Relaxed point defects in TiThO4 (I41/a)

Each is one defect in a periodic cell, named by the atoms that it adds and removes. Nearby atoms may have rearranged, and its site needn't be the most stable one. Unless it was free, the lattice is the bulk crystal's, which may come from another functional.

One interstitial H atom (HO40Th10Ti10, charge -1), loosely relaxed in r2SCAN:
61
Lattice="-7.8627 -2.6209 5.7176 -7.8627 -2.6209 -5.7176 2.6209 -7.8627 5.7176" pbc="T T T"
O -7.102 -2.68 -3.474
O -6.099 -5.178 -2.422
O -4.418 -2.658 -2.39
Ti -5.255 -6.505 -1.473
Th -7.863 -3.902 -1.454
H -5.227 -9.171 -0.539
O -6.644 -7.283 -0.534
O -9.152 -5.667 -0.462
O -3.904 -5.741 -0.488
O -9.184 -8.312 0.466
O -11.778 -4.795 0.466
O -6.575 -4.74 0.486
O -9.133 -3.087 0.486
O -3.921 -3.126 0.469
O -6.88 -10.002 0.65
O -3.589 -8.351 0.664
Ti -5.24 -9.169 1.188
Ti -10.501 -9.165 1.434
Th -7.854 -6.575 1.407
Th -13.111 -6.533 1.412
Ti -10.465 -3.94 1.438
Th -2.567 -6.52 1.477
Ti -5.248 -3.93 1.462
Th -2.677 -1.338 1.476
O -6.003 -7.8 2.246
O -9.66 -10.486 2.412
O -11.331 -7.822 2.394
O -9.633 -5.284 2.396
O -4.38 -5.258 2.407
O -6.083 -2.556 2.372
O -0.863 -2.602 2.403
O -12.261 -10.44 3.283
O -8.685 -7.825 3.329
O -7.005 -5.307 3.296
O -7.065 -10.579 3.402
O -3.415 -7.766 3.406
O -1.732 -5.245 3.375
O -3.512 -2.61 3.377
Ti -7.849 -3.979 4.246
Th -10.554 -11.752 4.345
Ti -7.868 -9.186 4.28
Ti -2.616 -9.163 4.281
Th -10.486 -6.554 4.276
Th -5.235 -6.583 4.265
Th 0.068 -6.587 4.344
Ti -2.62 -3.926 4.323
O -3.98 -9.991 5.204
O -6.502 -8.357 5.201
O -9.2 -4.747 5.228
O -6.454 -3.206 5.182
O -9.182 -9.992 5.261
O -1.3 -8.355 5.259
O -3.946 -4.814 5.256
O -9.183 -7.357 6.183
O -3.97 -7.398 6.203
O -6.528 -5.745 6.201
Th -5.241 -9.172 7.134
Ti -7.858 -6.551 7.176
O -8.685 -10.48 8.132
O -7.022 -7.925 8.087
O -6.083 -10.523 9.007

One interstitial H atom (HO40Th10Ti10, charge -2, atomic moments summing to 0.9 μB), loosely relaxed in r2SCAN:
61
Lattice="-7.8627 -2.6209 5.7176 -7.8627 -2.6209 -5.7176 2.6209 -7.8627 5.7176" pbc="T T T"
O -7.051 -2.716 -3.399
O -4.323 -2.585 -2.557
O -6.089 -5.188 -2.412
Ti -5.254 -6.554 -1.489
Th -7.891 -3.925 -1.455
O -6.535 -7.375 -0.458
O -9.105 -5.721 -0.512
O -3.95 -5.702 -0.516
O -4.216 -2.681 0.061
O -6.55 -10.055 0.446
O -11.758 -4.811 0.386
O -3.892 -8.35 0.489
O -9.1 -8.235 0.485
O -6.569 -4.709 0.471
O -9.175 -3.161 0.514
H -3.191 -4.205 1.252
Ti -5.232 -9.198 1.419
Ti -10.438 -9.139 1.386
Th -13.081 -6.544 1.408
Th -7.786 -6.479 1.448
Ti -5.034 -3.955 1.369
Th -2.666 -1.32 1.376
Th -2.668 -6.498 1.464
Ti -10.526 -3.957 1.476
O -6.011 -2.552 2.295
O -0.864 -2.61 2.318
O -9.638 -10.484 2.351
O -11.34 -7.875 2.39
O -6.129 -7.933 2.402
O -4.586 -5.537 2.4
O -9.629 -5.309 2.378
O -8.731 -7.833 3.309
O -1.773 -5.235 3.327
O -3.496 -2.653 3.286
O -12.266 -10.558 3.355
O -7.099 -10.541 3.356
O -3.399 -7.839 3.375
O -7.072 -5.313 3.419
Th -10.486 -11.799 4.255
Ti -7.912 -9.15 4.306
Th -5.182 -6.67 4.293
Th -10.516 -6.548 4.294
Th 0.035 -6.509 4.275
Ti -7.859 -3.964 4.337
Ti -2.614 -3.919 4.306
Ti -2.527 -9.261 4.437
O -4.159 -9.956 5.106
O -9.267 -10.024 5.203
O -1.215 -8.115 5.243
O -6.489 -3.095 5.22
O -6.52 -8.388 5.251
O -9.247 -4.804 5.254
O -3.904 -4.832 5.261
O -9.007 -7.496 6.066
O -3.929 -7.432 6.24
O -6.506 -5.697 6.18
Th -5.211 -9.261 7.138
Ti -7.828 -6.567 7.115
O -8.653 -10.377 8.054
O -6.951 -7.853 8.12
O -6.055 -10.506 9.068

One interstitial H atom (HO40Th10Ti10, atomic moments summing to 0.9 μB), loosely relaxed in r2SCAN:
61
Lattice="-7.8627 -2.6209 5.7176 -7.8627 -2.6209 -5.7176 2.6209 -7.8627 5.7176" pbc="T T T"
O -7.069 -2.498 -3.41
O -6.097 -5.226 -2.379
O -4.462 -2.654 -2.376
Ti -5.213 -6.555 -1.448
Th -7.89 -3.959 -1.413
O -9.1 -5.756 -0.515
O -3.886 -5.7 -0.511
O -6.405 -7.553 -0.376
O -6.734 -10.134 0.394
O -3.726 -8.26 0.404
O -6.559 -4.829 0.45
O -3.974 -3.062 0.421
O -9.172 -8.314 0.466
O -11.792 -4.812 0.461
O -9.119 -3.136 0.496
Ti -5.399 -8.951 0.993
Ti -10.491 -9.183 1.415
Th -13.112 -6.565 1.39
Th -2.583 -6.554 1.41
Ti -10.483 -3.936 1.428
Ti -5.257 -3.948 1.418
Th -2.619 -1.341 1.424
Th -7.865 -6.549 1.455
O -4.392 -5.287 2.348
O -0.778 -2.553 2.339
O -9.624 -10.497 2.38
O -11.358 -7.843 2.356
O -6.135 -7.763 2.396
O -9.665 -5.276 2.385
O -6.082 -2.601 2.371
H -4.09 -9.542 2.731
O -12.233 -10.499 3.3
O -3.455 -7.991 3.343
O -8.739 -7.828 3.329
O -1.814 -5.298 3.348
O -7.014 -5.238 3.329
O -3.438 -2.64 3.327
O -7.044 -10.574 3.363
Ti -7.847 -9.173 4.241
Th -5.245 -6.6 4.24
Th -10.437 -11.785 4.266
Th -10.497 -6.553 4.272
Th -0.033 -6.57 4.279
Ti -2.633 -3.966 4.31
Ti -7.871 -3.921 4.291
Ti -2.595 -9.222 4.414
O -9.138 -10.011 5.242
O -6.536 -8.35 5.248
O -9.191 -4.817 5.217
O -3.995 -4.794 5.235
O -6.555 -3.046 5.249
O -4.007 -10.069 5.26
O -1.274 -8.315 5.271
O -9.213 -7.371 6.208
O -3.923 -7.447 6.156
O -6.499 -5.722 6.166
Ti -7.841 -6.547 7.124
Th -5.25 -9.179 7.154
O -8.685 -10.454 8.094
O -7.021 -7.864 8.125
O -6.09 -10.455 9.042

One interstitial H atom (HO112Th28Ti28, charge +1), relaxed in r2SCAN:
169
Lattice="0 -5.2418 -11.4353 -2.6209 13.1045 -5.7176 13.1045 -2.6209 5.7176" pbc="T T T"
O -1.862 8.093 -14.883
O 0.833 2.612 -13.816
O -0.861 5.327 -13.824
O 0.76 7.857 -13.78
Th 2.619 1.33 -12.861
Ti -0.019 3.963 -12.887
Th 2.597 6.565 -12.863
Ti 0.051 -1.325 -12.825
O 1.379 -0.455 -11.918
O -1.33 3.097 -11.918
O 3.884 3.106 -11.908
O 1.319 4.786 -11.917
O 6.53 4.767 -11.919
O -1.383 8.297 -11.896
O 1.394 -3.011 -11.031
O 6.575 2.144 -10.958
O 9.058 5.631 -11.03
O -1.36 5.709 -10.954
O 1.279 7.462 -10.996
O 3.91 0.475 -10.944
O 1.342 2.137 -10.937
O 3.862 5.735 -10.947
Th 2.679 -1.307 -9.995
Ti 0.015 1.28 -9.991
Ti 5.247 1.312 -9.988
Th 2.611 3.931 -10
Th 7.837 3.914 -10.004
Ti -0.016 6.56 -10.017
Ti 5.234 6.551 -10.013
O 6.042 -5.262 -9.051
O 11.334 -0.007 -9.052
O 9.675 2.705 -9.078
O 0.832 5.224 -9.068
O 6.061 5.211 -9.059
O 4.446 -2.574 -9.049
O 0.86 -0.073 -9.05
O 6.094 -0.025 -9.039
O -0.834 2.623 -9.049
O 4.402 2.654 -9.049
O -0.854 7.887 -9.047
O 4.422 7.893 -9.043
H 1.204 -4.25 -8.709
O 8.674 -5.274 -8.111
O 1.806 -2.73 -8.069
O 7.059 -2.584 -8.082
O 3.46 -0.049 -8.073
O 8.72 -0.018 -8.095
O 1.783 2.636 -8.087
O 7.022 2.636 -8.099
O 3.446 5.207 -8.087
O 8.653 5.178 -8.067
O 1.783 7.891 -8.102
O 7.036 7.897 -8.093
O -1.782 10.467 -8.105
Th -0.001 9.174 -7.153
Ti 7.87 -3.934 -7.134
Th 0.021 -1.326 -7.139
Th 5.279 -1.296 -7.132
Th 10.502 -1.304 -7.146
Ti 2.625 1.304 -7.128
Ti 7.867 1.307 -7.143
Th 0.004 3.927 -7.138
Th 5.236 3.934 -7.141
Th 10.434 3.929 -7.118
Ti 7.851 6.543 -7.134
Ti 2.616 6.553 -7.14
Th 5.246 9.162 -7.125
Ti 2.675 -3.945 -6.974
O 6.525 -4.772 -6.192
O 9.269 -3.129 -6.218
O 1.278 0.452 -6.186
O 6.55 0.465 -6.169
O 3.973 2.145 -6.195
O 9.212 2.147 -6.195
O 1.27 5.716 -6.193
O 6.501 5.72 -6.185
O -1.284 7.397 -6.191
O 3.954 7.392 -6.185
O 9.224 7.381 -6.217
O 1.267 10.974 -6.188
O 4.039 -3.042 -6.136
O 11.94 -4.972 -6.046
O 1.34 -2.198 -5.268
O 11.798 -2.201 -5.25
O 9.203 -5.711 -5.243
O 6.572 -2.158 -5.232
O 3.978 -0.457 -5.226
O 9.231 -0.493 -5.23
O 1.293 3.08 -5.239
O 6.532 3.094 -5.241
O 3.952 4.767 -5.232
O 9.182 4.771 -5.226
O 1.277 8.339 -5.239
O 6.526 8.327 -5.238
O -1.271 10.032 -5.247
O 3.943 10.022 -5.244
Ti 12.91 -6.289 -4.657
Th 5.272 -3.93 -4.265
Th 10.443 -3.9 -4.264
Ti 2.642 -1.312 -4.287
Ti 7.876 -1.293 -4.268
Th -0.004 1.309 -4.28
Th 5.254 1.322 -4.285
Th 10.5 1.301 -4.278
Ti 2.615 3.933 -4.275
Ti 7.854 3.926 -4.263
Th 0 6.554 -4.288
Th 5.232 6.55 -4.278
Th 10.47 6.554 -4.277
Ti 2.606 9.187 -4.284
Ti 7.858 9.177 -4.291
Th -0.006 11.809 -4.315
O 12.253 -5.201 -3.377
O 3.479 -2.643 -3.319
O 8.707 -2.647 -3.315
O 1.782 0.023 -3.343
O 7.032 0.04 -3.325
O 3.478 2.599 -3.328
O 8.717 2.586 -3.331
O 1.781 5.289 -3.338
O 7.006 5.267 -3.32
O 8.689 7.834 -3.343
O 3.458 7.859 -3.328
O 1.752 10.54 -3.35
O 11.34 -2.657 -2.369
O 6.096 -2.648 -2.371
O 4.417 0.029 -2.381
O 9.65 0.018 -2.374
O 0.871 2.618 -2.396
O 6.102 2.597 -2.384
O 11.331 2.58 -2.372
O 4.394 5.28 -2.371
O 9.637 5.274 -2.381
O 6.07 7.832 -2.381
O 4.371 10.53 -2.388
O -0.829 5.223 -2.335
Ti 5.208 9.172 -1.452
Ti 5.245 -1.314 -1.428
Ti 10.49 -1.317 -1.417
Th 2.655 1.313 -1.449
Th 7.88 1.32 -1.423
Ti 5.259 3.94 -1.439
Ti 10.49 3.934 -1.437
Th 7.856 6.553 -1.427
Ti 10.468 9.179 -1.434
O 9.148 -2.154 -0.465
O 6.57 -0.457 -0.473
O 11.822 -0.472 -0.456
O 1.309 -0.434 -0.479
O 3.949 3.084 -0.463
O 9.159 3.101 -0.475
O 6.591 4.767 -0.471
O 9.138 8.318 -0.491
O 11.84 -3.112 0.477
O 3.875 0.484 0.496
O 9.151 0.468 0.487
O 6.615 2.146 0.488
O 11.843 2.138 0.498
O 9.146 5.728 0.492
Th 7.836 -1.299 1.419
Ti 5.248 1.328 1.415
Ti 10.493 1.304 1.441
Th 7.881 3.937 1.433
Ti 10.491 6.57 1.423
O 9.618 -2.592 2.376
O 11.322 -0.025 2.427
O 9.673 2.664 2.376
O 12.245 -2.589 3.323
Th 10.426 -1.341 4.262

One interstitial H atom (HO40Th10Ti10, charge +1), loosely relaxed in HSE06:
61
Lattice="-7.8627 -2.6209 5.7176 -7.8627 -2.6209 -5.7176 2.6209 -7.8627 5.7176" pbc="T T T"
O -7.091 -2.403 -3.473
O -4.495 -2.659 -2.352
O -6.071 -5.24 -2.342
Ti -5.202 -6.565 -1.423
Th -7.89 -3.952 -1.411
O -9.1 -5.763 -0.522
O -3.876 -5.705 -0.517
O -6.405 -7.578 -0.345
O -6.641 -10.082 0.408
O -3.851 -8.275 0.388
O -9.148 -8.341 0.481
O -11.831 -4.785 0.476
O -6.589 -4.826 0.47
O -9.129 -3.141 0.496
O -3.954 -3.075 0.451
Ti -5.433 -8.905 1.063
Ti -10.477 -9.188 1.426
Th -13.097 -6.573 1.395
Th -7.924 -6.527 1.45
Th -2.593 -6.549 1.406
Ti -5.26 -3.958 1.412
Ti -10.505 -3.922 1.417
Th -2.6 -1.339 1.432
O -11.321 -7.82 2.331
O -6.108 -7.818 2.325
O -4.417 -5.308 2.341
O -0.753 -2.542 2.332
O -9.633 -10.525 2.37
O -9.695 -5.269 2.369
O -6.076 -2.611 2.359
H -4.026 -9.509 2.692
O -12.247 -10.492 3.31
O -3.456 -7.987 3.35
O -8.707 -7.829 3.344
O -7.035 -5.287 3.345
O -3.424 -2.633 3.334
O -7.05 -10.566 3.366
O -1.831 -5.31 3.353
Th -10.452 -11.806 4.256
Ti -7.864 -9.191 4.263
Th -5.229 -6.58 4.279
Th -0.027 -6.573 4.268
Th -10.495 -6.545 4.277
Ti -2.631 -3.966 4.299
Ti -7.864 -3.931 4.277
Ti -2.591 -9.211 4.423
O -4.009 -10.061 5.248
O -9.18 -10.014 5.236
O -6.518 -8.36 5.206
O -9.192 -4.791 5.213
O -3.995 -4.779 5.224
O -6.524 -3.098 5.22
O -1.231 -8.335 5.26
O -9.222 -7.365 6.222
O -3.915 -7.431 6.165
O -6.47 -5.752 6.195
Th -5.252 -9.176 7.146
Ti -7.842 -6.549 7.128
O -8.686 -10.437 8.077
O -7.045 -7.882 8.107
O -6.07 -10.444 9.053

One interstitial H atom (HO40Th10Ti10, atomic moments summing to 0.9 μB), loosely relaxed in HSE06:
61
Lattice="-7.8627 -2.6209 5.7176 -7.8627 -2.6209 -5.7176 2.6209 -7.8627 5.7176" pbc="T T T"
O -7.059 -2.523 -3.409
O -6.075 -5.237 -2.359
O -4.464 -2.662 -2.365
Ti -5.205 -6.563 -1.439
Th -7.881 -3.963 -1.414
O -9.097 -5.765 -0.523
O -3.879 -5.705 -0.527
O -6.42 -7.539 -0.388
O -6.75 -10.107 0.406
O -3.729 -8.259 0.404
O -3.957 -3.078 0.443
O -9.17 -8.329 0.473
O -11.799 -4.801 0.468
O -6.576 -4.81 0.473
O -9.115 -3.15 0.505
Ti -5.385 -8.963 1.001
Ti -10.487 -9.187 1.417
Th -13.106 -6.571 1.392
Th -2.583 -6.557 1.404
Ti -10.486 -3.936 1.426
Ti -5.256 -3.947 1.42
Th -2.612 -1.335 1.419
Th -7.864 -6.558 1.464
O -11.337 -7.829 2.333
O -4.397 -5.29 2.338
O -0.767 -2.553 2.332
O -9.633 -10.51 2.37
O -6.135 -7.738 2.381
O -9.676 -5.278 2.372
O -6.066 -2.59 2.36
H -4.093 -9.577 2.741
O -12.246 -10.501 3.31
O -3.456 -7.984 3.35
O -8.729 -7.822 3.345
O -7.026 -5.236 3.346
O -3.425 -2.63 3.343
O -7.044 -10.576 3.367
O -1.828 -5.305 3.362
Ti -7.842 -9.176 4.238
Th -5.258 -6.606 4.232
Th -10.444 -11.782 4.274
Th -0.025 -6.575 4.282
Th -10.493 -6.547 4.27
Ti -2.633 -3.964 4.309
Ti -7.875 -3.917 4.293
Ti -2.597 -9.22 4.399
O -4.01 -10.056 5.245
O -9.143 -9.998 5.221
O -6.529 -8.364 5.232
O -9.202 -4.798 5.208
O -4.006 -4.78 5.218
O -1.274 -8.331 5.259
O -6.563 -3.045 5.251
O -9.222 -7.36 6.222
O -3.937 -7.426 6.173
O -6.492 -5.733 6.18
Th -5.25 -9.177 7.149
Ti -7.842 -6.548 7.123
O -8.679 -10.448 8.078
O -7.04 -7.879 8.101
O -6.076 -10.446 9.05

One interstitial H atom (HO40Th10Ti10, charge -1), loosely relaxed in HSE06:
61
Lattice="-7.8627 -2.6209 5.7176 -7.8627 -2.6209 -5.7176 2.6209 -7.8627 5.7176" pbc="T T T"
O -7.106 -2.694 -3.482
O -6.087 -5.175 -2.407
O -4.428 -2.661 -2.377
Ti -5.254 -6.507 -1.47
Th -7.867 -3.908 -1.455
H -5.228 -9.171 -0.519
O -6.648 -7.279 -0.547
O -9.149 -5.681 -0.476
O -3.9 -5.747 -0.503
O -9.181 -8.319 0.481
O -11.781 -4.789 0.478
O -6.579 -4.73 0.497
O -9.127 -3.096 0.5
O -3.914 -3.134 0.481
O -6.88 -9.99 0.656
O -3.589 -8.363 0.668
Ti -5.239 -9.172 1.206
Ti -10.502 -9.165 1.434
Th -7.852 -6.571 1.406
Th -13.112 -6.536 1.412
Ti -10.464 -3.94 1.434
Th -2.574 -6.525 1.474
Ti -5.247 -3.929 1.457
Th -2.67 -1.334 1.473
O -5.997 -7.788 2.235
O -9.668 -10.49 2.398
O -11.32 -7.817 2.383
O -9.643 -5.286 2.384
O -4.391 -5.261 2.391
O -6.074 -2.553 2.358
O -0.852 -2.6 2.389
O -12.272 -10.45 3.301
O -8.676 -7.82 3.341
O -7.017 -5.309 3.31
O -7.074 -10.583 3.417
O -3.408 -7.763 3.419
O -1.744 -5.253 3.385
O -3.5 -2.606 3.387
Ti -7.85 -3.976 4.248
Th -10.548 -11.751 4.344
Ti -7.868 -9.185 4.281
Ti -2.616 -9.16 4.282
Th -10.486 -6.553 4.278
Th -5.231 -6.577 4.264
Th 0.06 -6.59 4.345
Ti -2.621 -3.929 4.321
O -9.187 -9.98 5.246
O -3.986 -9.982 5.187
O -6.497 -8.364 5.187
O -1.294 -8.365 5.247
O -3.953 -4.802 5.243
O -9.201 -4.741 5.214
O -6.451 -3.211 5.17
O -3.975 -7.388 6.216
O -9.188 -7.35 6.196
O -6.523 -5.755 6.214
Th -5.24 -9.171 7.134
Ti -7.857 -6.553 7.174
O -8.675 -10.475 8.115
O -7.031 -7.93 8.075
O -6.073 -10.513 9.022

One interstitial H atom (HO40Th10Ti10, charge -2, atomic moments summing to 0.9 μB), loosely relaxed in HSE06:
61
Lattice="-7.8627 -2.6209 5.7176 -7.8627 -2.6209 -5.7176 2.6209 -7.8627 5.7176" pbc="T T T"
O -7.063 -2.731 -3.405
O -4.378 -2.588 -2.501
O -6.076 -5.186 -2.404
Ti -5.262 -6.546 -1.474
Th -7.873 -3.936 -1.426
O -6.561 -7.368 -0.481
O -9.153 -5.722 -0.529
O -3.93 -5.719 -0.544
O -4.129 -2.648 0.074
O -11.805 -4.776 0.43
O -6.574 -10.032 0.46
O -3.903 -8.356 0.504
O -9.107 -8.258 0.496
O -6.645 -4.733 0.483
O -9.161 -3.144 0.508
H -3.175 -4.259 1.237
Ti -5.239 -9.208 1.422
Ti -10.44 -9.131 1.408
Th -13.091 -6.551 1.393
Th -7.798 -6.477 1.442
Th -2.659 -6.504 1.443
Ti -10.51 -3.939 1.445
Ti -5.035 -3.949 1.437
Th -2.651 -1.311 1.382
O -9.638 -10.484 2.345
O -0.863 -2.626 2.324
O -6.062 -2.494 2.323
O -6.118 -7.942 2.396
O -11.32 -7.823 2.365
O -4.554 -5.623 2.382
O -9.656 -5.286 2.38
O -8.72 -7.824 3.329
O -1.787 -5.268 3.334
O -3.524 -2.658 3.256
O -7.091 -10.553 3.37
O -12.277 -10.53 3.361
O -3.36 -7.901 3.421
O -7.056 -5.299 3.407
Th -10.498 -11.792 4.248
Ti -7.899 -9.155 4.292
Th -5.174 -6.672 4.28
Th -10.503 -6.549 4.325
Th 0.026 -6.511 4.273
Ti -7.855 -3.954 4.31
Ti -2.624 -3.926 4.259
Ti -2.506 -9.28 4.423
O -4.076 -9.97 5.138
O -9.259 -10.014 5.181
O -6.494 -8.404 5.22
O -1.229 -8.136 5.216
O -9.216 -4.794 5.248
O -3.932 -4.787 5.209
O -6.5 -3.103 5.215
O -8.994 -7.488 6.069
O -6.484 -5.718 6.196
O -3.935 -7.393 6.252
Th -5.21 -9.238 7.147
Ti -7.826 -6.564 7.113
O -8.643 -10.39 8.042
O -6.975 -7.859 8.105
O -6.063 -10.481 9.081
